Relaxed structures: Pbam PbZrO3(001) on F-43m TiCoSb(100)

1 cell of PbZrO3(001) on 4 of TiCoSb(100), with [100] along [001]; the film is strained by −0.7% and −1.1% in the plane and +0.9% along its normal. The learned potential PET-MAD placed the film on the substrate, for up to three pairs of terminations. DFT then relaxed up to 6 Å on each side of the interface, with the rest of the substrate held and the rest of the film rigid, and the same atoms of each slab alone.

The strained slab of Pbam PbZrO3(001) alone (72 O, 24 Pb and 24 Zr atoms), relaxed in r2SCAN+rVV10:
120
Lattice="4.1292 4.1292 0 -8.2583 8.2583 0 0 0 38.4" pbc="T T F"
Pb 2.38 4.339 7.711
Pb -1.911 4.493 7.715
Pb -2.202 8.011 7.712
Pb -6.492 8.169 7.711
O 0.1 1.471 7.855
O -3.467 6.165 7.854
O -0.646 6.341 7.854
O -4.211 11.037 7.855
O -0.453 4.123 9.543
O 2.008 5.791 9.541
O -6.118 6.715 9.54
O -3.659 8.384 9.541
Zr 0.012 2.13 9.828
Zr -4.125 6.253 9.827
Zr 0.015 6.255 9.826
Zr -4.122 10.377 9.827
O 2.074 2.125 9.886
O -4.116 4.189 9.879
O 0.01 0.06 10.359
O -2.055 6.255 10.358
O -0.356 2.301 11.896
Pb -1.894 4.397 11.919
Pb 2.285 4.353 11.916
O 0.186 5.895 11.896
O -4.296 6.613 11.896
Pb -2.214 8.109 11.919
Pb -6.394 8.156 11.917
O -3.754 10.207 11.896
O 0.009 0.061 13.565
O -2.055 6.258 13.567
O 2.075 2.122 13.774
O -4.118 4.189 13.789
Zr 0.045 2.15 13.96
Zr -4.144 6.226 13.959
Zr 0.037 6.279 13.959
Zr -4.153 10.358 13.959
O -0.226 4.157 14.219
O 2.044 6.024 14.226
O -6.152 6.481 14.23
O -3.893 8.35 14.224
O 0.06 1.674 16.029
Pb -1.876 4.319 16.031
Pb 2.203 4.388 16.031
O -3.663 6.211 16.029
O -0.449 6.294 16.029
Pb -6.304 8.116 16.028
Pb -2.232 8.179 16.028
O -4.171 10.839 16.029
O -0.225 4.157 17.839
O 2.044 6.023 17.832
O -6.153 6.488 17.831
O -3.888 8.351 17.833
Zr 0.045 2.15 18.099
Zr -4.144 6.227 18.1
Zr 0.036 6.28 18.099
Zr -4.151 10.358 18.1
O 2.075 2.119 18.285
O -4.119 4.189 18.268
O 0.004 0.06 18.494
O -2.054 6.256 18.492
O -0.361 2.284 20.16
Pb -1.899 4.391 20.162
Pb 2.279 4.364 20.162
O 0.174 5.913 20.16
O -4.287 6.598 20.16
Pb -6.389 8.143 20.159
Pb -2.202 8.103 20.161
O -3.749 10.225 20.161
O 0.009 0.061 21.828
O -2.055 6.258 21.83
O 2.075 2.122 22.037
O -4.118 4.189 22.052
Zr 0.045 2.15 22.223
Zr -4.144 6.226 22.222
Zr 0.037 6.279 22.222
Zr -4.153 10.358 22.222
O -0.226 4.157 22.482
O 2.044 6.024 22.489
O -6.152 6.481 22.493
O -3.893 8.35 22.487
O 0.06 1.674 24.292
Pb -1.876 4.319 24.294
Pb 2.203 4.388 24.294
O -3.663 6.211 24.292
O -0.449 6.294 24.292
Pb -6.304 8.116 24.291
Pb -2.232 8.179 24.291
O -4.171 10.839 24.292
O -0.225 4.157 26.102
O 2.044 6.023 26.096
O -6.153 6.488 26.094
O -3.888 8.351 26.096
Zr 0.031 2.151 26.351
Zr -4.142 6.235 26.356
Zr 0.032 6.273 26.356
Zr -4.141 10.359 26.351
O 2.075 2.123 26.5
O -4.12 4.189 26.473
O 0.008 0.06 26.84
O -2.055 6.254 26.841
O -0.198 2.36 28.435
O 0.249 6.058 28.436
O -4.36 6.448 28.436
O -3.905 10.149 28.434
Pb 2.309 4.223 28.561
Pb -2.022 4.422 28.57
Pb -2.093 8.079 28.573
Pb -6.426 8.283 28.555
O 0.012 0.059 30.086
O -2.053 6.251 30.09
O 2.077 2.12 30.426
Zr -0.007 2.254 30.384
O -4.119 4.188 30.431
Zr 0.143 6.237 30.388
Zr -4.255 6.269 30.388
Zr -4.103 10.252 30.383
O -0.137 4.224 30.703
O 2.111 6.107 30.713
O -6.22 6.4 30.717
O -3.966 8.28 30.698
